Relaxed structures from a DFT study of an adlayer of NH on Si-terminated Mo3Si(110)

They can include metastable forms and reference structures, such as a clean host or a free molecule. Learned potentials proposed many of the starting structures, and made any amorphous part.

A slab (H4Mo48N4Si24), relaxed in rev-vdW-DF2 with the first 32 atoms held:
80
Lattice="11.9807 0 0 -3.9936 11.2955 0 0 0 22.5" pbc="T T F"
Si 5.99 0 6
Si 9.984 1.412 6
Si 1.997 2.824 6
Si 5.99 4.236 6
Si -1.997 5.648 6
Si 1.997 7.06 6
Si 5.99 8.472 6
Si -1.997 9.884 6
Mo 0.499 0.706 6.865
Mo 3.494 0.706 6.865
Mo -0.499 3.53 6.865
Mo 8.486 3.53 6.865
Mo 4.493 6.354 6.865
Mo 7.488 6.354 6.865
Mo 0.499 9.178 6.865
Mo 3.494 9.178 6.865
Mo 7.987 0.706 7.729
Mo 5.99 2.118 7.729
Mo 3.994 3.53 7.729
Mo 1.997 4.942 7.729
Mo 0 6.354 7.729
Mo -1.997 7.766 7.729
Mo 7.987 9.178 7.729
Mo 5.99 10.589 7.729
Mo 1.498 2.118 8.594
Mo 10.483 2.118 8.594
Mo 6.489 4.942 8.594
Mo 9.485 4.942 8.594
Mo 2.496 7.766 8.594
Mo 5.491 7.766 8.594
Mo -1.498 10.589 8.594
Mo 1.498 10.589 8.594
Si 3.998 1.412 9.411
Si 3.995 5.644 9.444
Si -0.011 8.471 9.432
Si 3.984 9.869 9.438
Si 7.974 11.294 9.411
Si 8.02 2.845 9.464
Si -0.012 4.219 9.463
Si 7.995 7.065 9.466
Mo 9.439 0.631 10.319
Mo 6.551 0.801 10.315
Mo 5.443 3.457 10.308
Mo 2.547 3.607 10.324
Mo 1.44 6.297 10.341
Mo -2.56 9.12 10.328
Mo 6.53 9.256 10.335
Mo -1.448 6.412 10.397
Mo 1.992 0.698 11.068
Mo -0.009 2.055 11.137
Mo 0.013 10.616 11.112
Mo 10.004 3.495 11.244
Mo 7.982 4.948 11.173
Mo 5.974 6.37 11.159
Mo 3.922 7.733 11.159
Mo 1.977 9.207 11.164
Mo 4.433 2.078 12.087
Mo 7.513 2.184 12.123
Mo 3.497 5.035 12.132
Mo 4.376 10.523 12.067
Mo 0.59 4.785 12.16
Mo 8.389 7.766 12.171
Mo -0.581 7.925 12.168
Mo 7.561 10.588 12.166
Si 5.999 0.105 12.691
Si 9.91 1.266 12.714
Si 2.034 2.709 12.684
Si 5.925 4.208 12.698
Si 5.836 8.513 12.703
Si -1.95 10.046 12.694
Si 9.867 5.685 12.785
Si 1.782 7.152 12.762
N -1.17 4.319 13.246
N 2.088 5.639 13.612
N 7.286 8.917 13.615
N -2.02 7.183 13.65
H -1.263 3.708 14.059
H 2.078 5.448 14.615
H -2.08 7.387 14.649
H 7.428 8.957 14.626

A slab (H4Mo48N4Si24), relaxed in rev-vdW-DF2 with the first 32 atoms held:
80
Lattice="11.9807 0 0 -3.9936 11.2955 0 0 0 22.5" pbc="T T F"
Si 5.99 0 6
Si 9.984 1.412 6
Si 1.997 2.824 6
Si 5.99 4.236 6
Si -1.997 5.648 6
Si 1.997 7.06 6
Si 5.99 8.472 6
Si -1.997 9.884 6
Mo 0.499 0.706 6.865
Mo 3.494 0.706 6.865
Mo -0.499 3.53 6.865
Mo 8.486 3.53 6.865
Mo 4.493 6.354 6.865
Mo 7.488 6.354 6.865
Mo 0.499 9.178 6.865
Mo 3.494 9.178 6.865
Mo 7.987 0.706 7.729
Mo 5.99 2.118 7.729
Mo 3.994 3.53 7.729
Mo 1.997 4.942 7.729
Mo 0 6.354 7.729
Mo -1.997 7.766 7.729
Mo 7.987 9.178 7.729
Mo 5.99 10.589 7.729
Mo 1.498 2.118 8.594
Mo 10.483 2.118 8.594
Mo 6.489 4.942 8.594
Mo 9.485 4.942 8.594
Mo 2.496 7.766 8.594
Mo 5.491 7.766 8.594
Mo -1.498 10.589 8.594
Mo 1.498 10.589 8.594
Si 3.986 1.41 9.43
Si -0.023 4.221 9.447
Si 3.988 5.658 9.421
Si 8.003 7.068 9.438
Si 0.009 8.483 9.435
Si 4.002 9.872 9.439
Si 8 2.839 9.457
Si 7.988 11.285 9.466
Mo 6.548 0.766 10.293
Mo 5.43 3.456 10.315
Mo 2.536 3.612 10.32
Mo 1.436 6.273 10.317
Mo -1.427 6.421 10.311
Mo -2.527 9.105 10.346
Mo 9.451 0.623 10.381
Mo 6.573 9.221 10.359
Mo 7.972 5.034 11.136
Mo 5.956 6.362 11.132
Mo 3.942 7.765 11.149
Mo 0.004 10.628 11.143
Mo 1.981 0.735 11.161
Mo -0.012 2.131 11.156
Mo 9.945 3.558 11.186
Mo 1.981 9.198 11.172
Mo 4.444 2.075 12.093
Mo 7.436 2.277 12.092
Mo 0.439 4.892 12.123
Mo 3.514 5.021 12.089
Mo -0.448 7.903 12.082
Mo 4.452 10.503 12.141
Mo 8.533 7.718 12.237
Mo 7.511 10.543 12.254
Si 6.044 0.105 12.696
Si 2.009 2.908 12.699
Si 5.916 4.244 12.689
Si -1.93 5.672 12.701
Si 1.905 7.008 12.702
Si 5.881 8.38 12.699
Si -1.977 10.016 12.733
Si 10.089 1.405 12.753
N 9.137 2.767 13.206
N -1.846 8.479 13.59
N 7.321 8.814 13.604
N 5.91 11.215 13.619
H 9.219 3.402 14.001
H -1.807 8.275 14.59
H 7.487 8.873 14.611
H 5.93 11.014 14.62

A slab (H4Mo48N4Si24), relaxed in rev-vdW-DF2 with the first 32 atoms held:
80
Lattice="11.9807 0 0 -3.9936 11.2955 0 0 0 22.5" pbc="T T F"
Si 5.99 0 6
Si 9.984 1.412 6
Si 1.997 2.824 6
Si 5.99 4.236 6
Si -1.997 5.648 6
Si 1.997 7.06 6
Si 5.99 8.472 6
Si -1.997 9.884 6
Mo 0.499 0.706 6.865
Mo 3.494 0.706 6.865
Mo -0.499 3.53 6.865
Mo 8.486 3.53 6.865
Mo 4.493 6.354 6.865
Mo 7.488 6.354 6.865
Mo 0.499 9.178 6.865
Mo 3.494 9.178 6.865
Mo 7.987 0.706 7.729
Mo 5.99 2.118 7.729
Mo 3.994 3.53 7.729
Mo 1.997 4.942 7.729
Mo 0 6.354 7.729
Mo -1.997 7.766 7.729
Mo 7.987 9.178 7.729
Mo 5.99 10.589 7.729
Mo 1.498 2.118 8.594
Mo 10.483 2.118 8.594
Mo 6.489 4.942 8.594
Mo 9.485 4.942 8.594
Mo 2.496 7.766 8.594
Mo 5.491 7.766 8.594
Mo -1.498 10.589 8.594
Mo 1.498 10.589 8.594
Si 7.987 2.828 9.438
Si -0.015 4.218 9.441
Si 3.989 5.643 9.419
Si 7.99 7.062 9.416
Si 0.011 8.48 9.44
Si 3.989 9.866 9.45
Si 3.994 1.421 9.453
Si 7.987 11.283 9.464
Mo 9.446 0.638 10.345
Mo 6.546 0.772 10.334
Mo 5.432 3.463 10.33
Mo 2.543 3.603 10.341
Mo 1.456 6.266 10.319
Mo -1.438 6.438 10.312
Mo -2.536 9.099 10.304
Mo 6.548 9.243 10.352
Mo 7.997 4.977 11.114
Mo 5.964 6.363 11.083
Mo 0.014 10.619 11.135
Mo 1.958 0.706 11.153
Mo -0.067 2.099 11.169
Mo 9.959 3.562 11.178
Mo 3.932 7.724 11.164
Mo 1.966 9.148 11.174
Mo 0.387 4.886 12.083
Mo 8.396 7.704 12.089
Mo -0.468 7.851 12.106
Mo 4.474 10.498 12.111
Mo 4.434 2.054 12.166
Mo 7.404 2.25 12.155
Mo 3.564 4.927 12.168
Mo 7.502 10.548 12.262
Si 9.789 1.498 12.744
Si 1.855 2.856 12.704
Si 6.043 4.381 12.692
Si -1.999 5.765 12.704
Si 1.913 6.939 12.713
Si 5.86 8.375 12.707
Si -1.962 9.882 12.679
Si 2.084 11.229 12.735
N 5.902 1.446 13.617
N 3.317 3.227 13.604
N 7.32 8.774 13.598
N 5.997 11.28 13.599
H 5.889 1.605 14.626
H 3.459 3.277 14.614
H 7.51 8.805 14.6
H 5.931 11.091 14.6

A slab (H4Mo48N4Si24), relaxed in rev-vdW-DF2 with the first 32 atoms held:
80
Lattice="11.9807 0 0 -3.9936 11.2955 0 0 0 22.5" pbc="T T F"
Si 5.99 0 6
Si 9.984 1.412 6
Si 1.997 2.824 6
Si 5.99 4.236 6
Si -1.997 5.648 6
Si 1.997 7.06 6
Si 5.99 8.472 6
Si -1.997 9.884 6
Mo 0.499 0.706 6.865
Mo 3.494 0.706 6.865
Mo -0.499 3.53 6.865
Mo 8.486 3.53 6.865
Mo 4.493 6.354 6.865
Mo 7.488 6.354 6.865
Mo 0.499 9.178 6.865
Mo 3.494 9.178 6.865
Mo 7.987 0.706 7.729
Mo 5.99 2.118 7.729
Mo 3.994 3.53 7.729
Mo 1.997 4.942 7.729
Mo 0 6.354 7.729
Mo -1.997 7.766 7.729
Mo 7.987 9.178 7.729
Mo 5.99 10.589 7.729
Mo 1.498 2.118 8.594
Mo 10.483 2.118 8.594
Mo 6.489 4.942 8.594
Mo 9.485 4.942 8.594
Mo 2.496 7.766 8.594
Mo 5.491 7.766 8.594
Mo -1.498 10.589 8.594
Mo 1.498 10.589 8.594
Si 3.973 1.4 9.438
Si 3.986 5.644 9.415
Si 7.989 7.062 9.424
Si 0.013 8.472 9.44
Si 3.997 9.887 9.427
Si 8.007 2.827 9.461
Si -0.027 4.225 9.462
Si -3.989 11.285 9.468
Mo 6.548 0.765 10.299
Mo 5.427 3.442 10.308
Mo 2.529 3.609 10.313
Mo 1.443 6.266 10.324
Mo -1.447 6.421 10.347
Mo -2.507 9.098 10.304
Mo 9.46 0.628 10.389
Mo 6.558 9.238 10.358
Mo 7.919 4.979 11.121
Mo 5.935 6.353 11.117
Mo 3.953 7.777 11.102
Mo 1.964 0.686 11.174
Mo -0.011 2.135 11.177
Mo 9.941 3.591 11.237
Mo 1.975 9.198 11.153
Mo 0.006 10.61 11.162
Mo 4.432 2.062 12.096
Mo 7.438 2.267 12.097
Mo 0.409 4.905 12.146
Mo 3.503 5.012 12.093
Mo 8.362 7.716 12.073
Mo 4.459 10.504 12.141
Mo -0.424 7.79 12.167
Mo 7.54 10.469 12.293
Si 6.046 0.09 12.702
Si 1.994 2.896 12.703
Si 5.883 4.219 12.69
Si 9.837 5.787 12.746
Si 2.036 7.04 12.68
Si 5.831 8.368 12.721
Si -1.943 9.826 12.702
Si 10.109 1.385 12.765
N 9.15 2.743 13.223
N -0.634 6.056 13.612
N 7.298 8.738 13.622
N 5.942 11.194 13.629
H 9.184 3.334 14.054
H -0.477 6.17 14.615
H 7.479 8.754 14.627
H 5.938 10.992 14.63

A slab (H8Mo48N8Si24), relaxed in rev-vdW-DF2 with the first 32 atoms held:
88
Lattice="11.9807 0 0 -3.9936 11.2955 0 0 0 22.5" pbc="T T F"
Si 5.99 0 6
Si 9.984 1.412 6
Si 1.997 2.824 6
Si 5.99 4.236 6
Si -1.997 5.648 6
Si 1.997 7.06 6
Si 5.99 8.472 6
Si -1.997 9.884 6
Mo 0.499 0.706 6.865
Mo 3.494 0.706 6.865
Mo -0.499 3.53 6.865
Mo 8.486 3.53 6.865
Mo 4.493 6.354 6.865
Mo 7.488 6.354 6.865
Mo 0.499 9.178 6.865
Mo 3.494 9.178 6.865
Mo 7.987 0.706 7.729
Mo 5.99 2.118 7.729
Mo 3.994 3.53 7.729
Mo 1.997 4.942 7.729
Mo 0 6.354 7.729
Mo -1.997 7.766 7.729
Mo 7.987 9.178 7.729
Mo 5.99 10.589 7.729
Mo 1.498 2.118 8.594
Mo 10.483 2.118 8.594
Mo 6.489 4.942 8.594
Mo 9.485 4.942 8.594
Mo 2.496 7.766 8.594
Mo 5.491 7.766 8.594
Mo -1.498 10.589 8.594
Mo 1.498 10.589 8.594
Si 7.978 2.812 9.439
Si 7.989 7.062 9.415
Si -0.01 8.46 9.425
Si 0.011 0.036 9.472
Si 3.984 1.404 9.456
Si 0.011 4.238 9.462
Si 3.982 5.68 9.457
Si 4.002 9.885 9.47
Mo 6.517 0.78 10.339
Mo 5.416 3.503 10.289
Mo -1.462 6.412 10.293
Mo -2.566 9.136 10.305
Mo 6.508 9.26 10.318
Mo 9.417 0.673 10.402
Mo 2.52 3.605 10.353
Mo 1.44 6.312 10.422
Mo 10.021 3.55 11.138
Mo 7.984 4.874 11.119
Mo 6.067 6.324 11.104
Mo 2.044 9.141 11.127
Mo 0.015 10.491 11.124
Mo 2.086 0.644 11.213
Mo 0.06 2.106 11.217
Mo 4.095 7.752 11.23
Mo 8.479 7.616 12.045
Mo 4.523 1.972 12.083
Mo -0.516 7.835 12.074
Mo 7.598 10.621 12.143
Mo 3.626 5.003 12.161
Mo 4.518 10.598 12.244
Mo 7.349 2.143 12.256
Mo 0.452 5.053 12.305
Si 1.989 2.917 12.709
Si 5.968 4.258 12.714
Si 9.929 5.621 12.697
Si 6.198 8.392 12.706
Si -2.055 9.756 12.74
Si 2.007 11.076 12.727
Si 9.942 1.674 12.769
Si 1.979 7.304 12.792
N 11.541 1.17 13.201
N 2.757 1.466 13.196
N 3.574 6.845 13.229
N 8.596 1.015 13.633
N 5.838 1.301 13.604
N 2.054 4.356 13.641
N 6.024 9.887 13.588
N 0.571 6.795 13.654
H 2.745 0.899 14.045
H 0.089 1.363 14.052
H 4.125 7.036 14.067
H 8.401 0.951 14.633
H 5.77 1.486 14.606
H 2.101 4.552 14.64
H 0.326 6.776 14.643
H 6.102 10.088 14.586

A slab (H8Mo48N8Si24), relaxed in rev-vdW-DF2 with the first 32 atoms held:
88
Lattice="11.9807 0 0 -3.9936 11.2955 0 0 0 22.5" pbc="T T F"
Si 5.99 0 6
Si 9.984 1.412 6
Si 1.997 2.824 6
Si 5.99 4.236 6
Si -1.997 5.648 6
Si 1.997 7.06 6
Si 5.99 8.472 6
Si -1.997 9.884 6
Mo 0.499 0.706 6.865
Mo 3.494 0.706 6.865
Mo -0.499 3.53 6.865
Mo 8.486 3.53 6.865
Mo 4.493 6.354 6.865
Mo 7.488 6.354 6.865
Mo 0.499 9.178 6.865
Mo 3.494 9.178 6.865
Mo 7.987 0.706 7.729
Mo 5.99 2.118 7.729
Mo 3.994 3.53 7.729
Mo 1.997 4.942 7.729
Mo 0 6.354 7.729
Mo -1.997 7.766 7.729
Mo 7.987 9.178 7.729
Mo 5.99 10.589 7.729
Mo 1.498 2.118 8.594
Mo 10.483 2.118 8.594
Mo 6.489 4.942 8.594
Mo 9.485 4.942 8.594
Mo 2.496 7.766 8.594
Mo 5.491 7.766 8.594
Mo -1.498 10.589 8.594
Mo 1.498 10.589 8.594
Si 4.001 1.414 9.451
Si 7.987 2.816 9.451
Si 0.007 4.239 9.45
Si 3.994 5.64 9.451
Si 7.994 7.062 9.451
Si 0 8.464 9.451
Si 4.001 9.886 9.451
Si 7.987 11.288 9.45
Mo 9.456 0.634 10.33
Mo 6.548 0.757 10.331
Mo 5.463 3.458 10.33
Mo 2.554 3.58 10.33
Mo 1.469 6.282 10.331
Mo -1.439 6.405 10.331
Mo -2.525 9.106 10.331
Mo 6.548 9.228 10.33
Mo 1.923 0.76 11.144
Mo -0.076 2.169 11.143
Mo 9.91 3.585 11.143
Mo 7.912 4.993 11.144
Mo 5.917 6.408 11.143
Mo 3.919 7.816 11.143
Mo 1.923 9.232 11.144
Mo -0.075 10.641 11.143
Mo 4.436 2.117 12.187
Mo 7.469 2.171 12.188
Mo 0.443 4.941 12.188
Mo 3.476 4.995 12.188
Mo -0.518 7.82 12.187
Mo 8.429 7.765 12.188
Mo 4.436 10.589 12.187
Mo 7.469 10.643 12.188
Si 5.799 0.014 12.704
Si 9.906 1.588 12.704
Si 1.806 2.838 12.704
Si 5.913 4.411 12.704
Si 9.793 5.663 12.704
Si 1.92 7.235 12.704
Si 5.799 8.486 12.704
Si -2.074 10.059 12.704
N 10.013 0.063 13.562
N 7.273 0.422 13.562
N 6.02 2.886 13.562
N 3.279 3.246 13.562
N 2.026 5.711 13.562
N -0.715 6.07 13.562
N -1.967 8.535 13.562
N 7.272 8.894 13.562
H 7.479 0.487 14.561
H 6.027 2.669 14.56
H 3.486 3.31 14.561
H 2.035 5.495 14.561
H -0.508 6.134 14.56
H -1.958 8.319 14.561
H 7.479 8.96 14.561
H 6.027 11.142 14.56

A slab (H8Mo48N8Si24), relaxed in rev-vdW-DF2 with the first 32 atoms held:
88
Lattice="11.9807 0 0 -3.9936 11.2955 0 0 0 22.5" pbc="T T F"
Si 5.99 0 6
Si 9.984 1.412 6
Si 1.997 2.824 6
Si 5.99 4.236 6
Si -1.997 5.648 6
Si 1.997 7.06 6
Si 5.99 8.472 6
Si -1.997 9.884 6
Mo 0.499 0.706 6.865
Mo 3.494 0.706 6.865
Mo -0.499 3.53 6.865
Mo 8.486 3.53 6.865
Mo 4.493 6.354 6.865
Mo 7.488 6.354 6.865
Mo 0.499 9.178 6.865
Mo 3.494 9.178 6.865
Mo 7.987 0.706 7.729
Mo 5.99 2.118 7.729
Mo 3.994 3.53 7.729
Mo 1.997 4.942 7.729
Mo 0 6.354 7.729
Mo -1.997 7.766 7.729
Mo 7.987 9.178 7.729
Mo 5.99 10.589 7.729
Mo 1.498 2.118 8.594
Mo 10.483 2.118 8.594
Mo 6.489 4.942 8.594
Mo 9.485 4.942 8.594
Mo 2.496 7.766 8.594
Mo 5.491 7.766 8.594
Mo -1.498 10.589 8.594
Mo 1.498 10.589 8.594
Si 3.992 1.414 9.445
Si 7.971 2.806 9.445
Si 7.97 7.046 9.449
Si -0.016 8.45 9.42
Si 4.001 9.883 9.44
Si 0.01 0.034 9.464
Si 0.005 4.242 9.461
Si 4.005 5.679 9.465
Mo 5.42 3.517 10.294
Mo -1.48 6.412 10.3
Mo -2.561 9.13 10.278
Mo 6.522 9.251 10.331
Mo 9.425 0.671 10.382
Mo 6.512 0.773 10.352
Mo 2.521 3.615 10.354
Mo 1.432 6.311 10.421
Mo 10.015 3.524 11.148
Mo 7.978 4.851 11.122
Mo 2.011 9.141 11.096
Mo -0.007 10.494 11.121
Mo 2.087 0.672 11.178
Mo 0.067 2.143 11.22
Mo 6.074 6.372 11.216
Mo 4.053 7.759 11.168
Mo 4.519 1.966 12.072
Mo 8.497 7.635 12.088
Mo -0.532 7.83 12.082
Mo 7.656 10.659 12.068
Mo 3.626 5.022 12.164
Mo 4.414 10.589 12.153
Mo 7.37 2.121 12.267
Mo 0.453 5.073 12.312
Si 1.99 2.933 12.715
Si 5.943 4.213 12.724
Si 9.915 5.607 12.694
Si -2.048 9.76 12.72
Si 1.945 11.076 12.74
Si 9.95 1.552 12.753
Si 1.983 7.331 12.785
Si 6.049 8.813 12.82
N 11.565 1.126 13.211
N 2.758 1.474 13.184
N 3.589 6.881 13.193
N 6.693 7.216 13.154
N 8.596 0.931 13.626
N 5.832 1.314 13.609
N 2.066 4.377 13.642
N 0.582 6.816 13.656
H 2.74 0.895 14.025
H 6.693 6.65 14.005
H 4.155 7.133 14.004
H 0.109 1.343 14.057
H 8.403 0.863 14.625
H 5.758 1.504 14.609
H 2.109 4.577 14.641
H 0.35 6.804 14.649

A slab (H8Mo48N8Si24), relaxed in rev-vdW-DF2 with the first 32 atoms held:
88
Lattice="11.9807 0 0 -3.9936 11.2955 0 0 0 22.5" pbc="T T F"
Si 5.99 0 6
Si 9.984 1.412 6
Si 1.997 2.824 6
Si 5.99 4.236 6
Si -1.997 5.648 6
Si 1.997 7.06 6
Si 5.99 8.472 6
Si -1.997 9.884 6
Mo 0.499 0.706 6.865
Mo 3.494 0.706 6.865
Mo -0.499 3.53 6.865
Mo 8.486 3.53 6.865
Mo 4.493 6.354 6.865
Mo 7.488 6.354 6.865
Mo 0.499 9.178 6.865
Mo 3.494 9.178 6.865
Mo 7.987 0.706 7.729
Mo 5.99 2.118 7.729
Mo 3.994 3.53 7.729
Mo 1.997 4.942 7.729
Mo 0 6.354 7.729
Mo -1.997 7.766 7.729
Mo 7.987 9.178 7.729
Mo 5.99 10.589 7.729
Mo 1.498 2.118 8.594
Mo 10.483 2.118 8.594
Mo 6.489 4.942 8.594
Mo 9.485 4.942 8.594
Mo 2.496 7.766 8.594
Mo 5.491 7.766 8.594
Mo -1.498 10.589 8.594
Mo 1.498 10.589 8.594
Si 3.987 5.634 9.444
Si 7.989 7.064 9.413
Si 0.008 8.462 9.434
Si 4.009 9.894 9.446
Si 7.985 11.286 9.446
Si 3.994 1.416 9.454
Si 8.007 2.82 9.479
Si -0.019 4.227 9.487
Mo 6.555 0.735 10.307
Mo 5.464 3.45 10.338
Mo 2.545 3.579 10.329
Mo 1.46 6.271 10.341
Mo -1.454 6.405 10.332
Mo -2.515 9.108 10.294
Mo 6.545 9.239 10.341
Mo 9.476 0.637 10.397
Mo 1.926 0.692 11.14
Mo 7.9 5.009 11.128
Mo 5.908 6.403 11.115
Mo 3.922 7.814 11.131
Mo 1.946 9.242 11.133
Mo -0.051 10.628 11.139
Mo -0.056 2.14 11.17
Mo 9.886 3.599 11.255
Mo 8.333 7.731 12.046
Mo -0.494 7.858 12.119
Mo 4.464 2.114 12.211
Mo 7.43 2.207 12.188
Mo 0.434 4.972 12.228
Mo 3.475 4.989 12.185
Mo 4.47 10.579 12.22
Mo 7.553 10.484 12.255
Si 5.828 0.017 12.7
Si 1.81 2.813 12.692
Si 5.924 4.427 12.711
Si 9.801 5.812 12.721
Si 1.942 7.233 12.687
Si 5.79 8.438 12.727
Si -1.98 9.866 12.712
Si 10.168 1.435 12.779
N 9.19 2.767 13.26
N 7.294 0.425 13.562
N 5.997 2.907 13.589
N 3.264 3.242 13.561
N 2.037 5.724 13.572
N -0.702 6.158 13.59
N 7.291 8.749 13.597
N 6.061 11.233 13.632
H 9.218 3.343 14.101
H 7.487 0.547 14.558
H 6.039 2.72 14.594
H 3.462 3.301 14.562
H 2.049 5.527 14.574
H -0.531 6.273 14.59
H 7.493 8.777 14.597
H 6.064 11.004 14.626

A slab (H12Mo48N12Si24), relaxed in rev-vdW-DF2 with the first 32 atoms held:
96
Lattice="11.9807 0 0 -3.9936 11.2955 0 0 0 22.5" pbc="T T F"
Si 5.99 0 6
Si 9.984 1.412 6
Si 1.997 2.824 6
Si 5.99 4.236 6
Si -1.997 5.648 6
Si 1.997 7.06 6
Si 5.99 8.472 6
Si -1.997 9.884 6
Mo 0.499 0.706 6.865
Mo 3.494 0.706 6.865
Mo -0.499 3.53 6.865
Mo 8.486 3.53 6.865
Mo 4.493 6.354 6.865
Mo 7.488 6.354 6.865
Mo 0.499 9.178 6.865
Mo 3.494 9.178 6.865
Mo 7.987 0.706 7.729
Mo 5.99 2.118 7.729
Mo 3.994 3.53 7.729
Mo 1.997 4.942 7.729
Mo 0 6.354 7.729
Mo -1.997 7.766 7.729
Mo 7.987 9.178 7.729
Mo 5.99 10.589 7.729
Mo 1.498 2.118 8.594
Mo 10.483 2.118 8.594
Mo 6.489 4.942 8.594
Mo 9.485 4.942 8.594
Mo 2.496 7.766 8.594
Mo 5.491 7.766 8.594
Mo -1.498 10.589 8.594
Mo 1.498 10.589 8.594
Si 3.981 1.414 9.431
Si -0.024 8.449 9.431
Si 4.003 9.89 9.45
Si 0.006 0.035 9.482
Si 7.976 2.832 9.467
Si 0.014 4.245 9.461
Si 3.997 5.676 9.463
Si 7.989 7.043 9.466
Mo 6.496 0.757 10.294
Mo 5.426 3.514 10.307
Mo 2.521 3.583 10.329
Mo -1.506 6.411 10.332
Mo -2.56 9.161 10.308
Mo 6.5 9.27 10.327
Mo 9.421 0.687 10.401
Mo 1.436 6.329 10.389
Mo 10.072 3.48 11.118
Mo 2.032 9.139 11.118
Mo 0.053 10.497 11.107
Mo 2.112 0.624 11.218
Mo 0.101 2.08 11.227
Mo 6.12 6.35 11.151
Mo 4.064 7.743 11.187
Mo 8.008 4.797 11.266
Mo 4.532 1.945 12.062
Mo 3.572 5.037 12.148
Mo 7.409 2.109 12.222
Mo 8.504 7.717 12.199
Mo -0.576 7.765 12.206
Mo 7.598 10.595 12.199
Mo 0.514 4.989 12.255
Mo 4.45 10.695 12.263
Si 2.04 2.887 12.695
Si 5.734 4.261 12.749
Si 10.047 5.454 12.704
Si 5.92 8.525 12.673
Si -1.849 9.841 12.723
Si 2.005 11.103 12.733
Si 10.005 1.665 12.779
Si 1.994 7.321 12.773
N -0.389 1.159 13.236
N 2.794 1.445 13.218
N 7.372 4.007 13.249
N 3.59 6.874 13.221
N 6.709 7.097 13.197
N 5.852 1.346 13.595
N 2.059 4.324 13.627
N 0.638 6.702 13.636
N -2.091 6.948 13.597
N -3.308 9.439 13.604
N 5.948 9.962 13.606
N 8.632 1.081 13.652
H 6.661 6.528 14.044
H 2.824 0.923 14.094
H 0.15 1.361 14.079
H 7.841 4.178 14.14
H 4.119 7.05 14.074
H 8.419 1.046 14.65
H 5.806 1.54 14.598
H 2.085 4.542 14.623
H 0.411 6.659 14.629
H -2.097 7.151 14.598
H 8.473 9.351 14.602
H 6.007 10.188 14.598

A slab (H12Mo48N12Si24), relaxed in rev-vdW-DF2 with the first 32 atoms held:
96
Lattice="11.9807 0 0 -3.9936 11.2955 0 0 0 22.5" pbc="T T F"
Si 5.99 0 6
Si 9.984 1.412 6
Si 1.997 2.824 6
Si 5.99 4.236 6
Si -1.997 5.648 6
Si 1.997 7.06 6
Si 5.99 8.472 6
Si -1.997 9.884 6
Mo 0.499 0.706 6.865
Mo 3.494 0.706 6.865
Mo -0.499 3.53 6.865
Mo 8.486 3.53 6.865
Mo 4.493 6.354 6.865
Mo 7.488 6.354 6.865
Mo 0.499 9.178 6.865
Mo 3.494 9.178 6.865
Mo 7.987 0.706 7.729
Mo 5.99 2.118 7.729
Mo 3.994 3.53 7.729
Mo 1.997 4.942 7.729
Mo 0 6.354 7.729
Mo -1.997 7.766 7.729
Mo 7.987 9.178 7.729
Mo 5.99 10.589 7.729
Mo 1.498 2.118 8.594
Mo 10.483 2.118 8.594
Mo 6.489 4.942 8.594
Mo 9.485 4.942 8.594
Mo 2.496 7.766 8.594
Mo 5.491 7.766 8.594
Mo -1.498 10.589 8.594
Mo 1.498 10.589 8.594
Si 0.013 0.02 9.444
Si 7.974 2.785 9.415
Si 0.009 4.235 9.434
Si 7.982 7.058 9.429
Si 3.999 1.405 9.476
Si 4.011 5.669 9.464
Si 0.003 8.483 9.486
Si 3.975 9.874 9.471
Mo 9.475 0.641 10.296
Mo 2.549 3.569 10.331
Mo 1.513 6.296 10.315
Mo -1.459 6.386 10.313
Mo 6.572 9.208 10.306
Mo 6.549 0.718 10.381
Mo 5.497 3.453 10.366
Mo -2.514 9.12 10.358
Mo 9.874 3.54 11.111
Mo 7.935 4.932 11.084
Mo 1.9 0.803 11.19
Mo -0.107 2.213 11.198
Mo 5.952 6.367 11.154
Mo 4.035 7.904 11.208
Mo -0.08 10.68 11.217
Mo 1.887 9.128 11.264
Mo 0.321 4.927 12.057
Mo 7.471 10.754 12.067
Mo 7.542 2.035 12.239
Mo 3.569 5.032 12.165
Mo -0.51 7.714 12.242
Mo 8.538 7.665 12.158
Mo 4.549 10.558 12.22
Mo 4.48 2.146 12.257
Si 9.93 1.519 12.726
Si 2.034 2.888 12.698
Si 6.219 4.277 12.748
Si 9.8 5.559 12.741
Si 2.128 6.852 12.743
Si -1.992 9.874 12.697
Si 2.02 11.139 12.725
Si 6.316 8.425 12.754
N 1.215 0.028 13.189
N 0.419 3.119 13.208
N 5.313 5.652 13.203
N 4.647 8.662 13.207
N 4.426 0.232 13.256
N 1.301 8.293 13.261
N 6.09 2.805 13.63
N -0.681 5.977 13.589
N 6.119 11.284 13.595
N 7.367 0.358 13.655
N 3.364 3.393 13.656
N -1.997 8.445 13.651
H 5.372 6.243 14.032
H 3.922 0.031 14.121
H 1.18 0.545 14.068
H -0.088 2.973 14.08
H 4.17 8.429 14.081
H 1.346 8.773 14.161
H 6.084 2.583 14.626
H -0.481 6 14.592
H 6.125 11.079 14.596
H 7.569 0.403 14.654
H 3.539 3.458 14.658
H -1.991 8.267 14.655
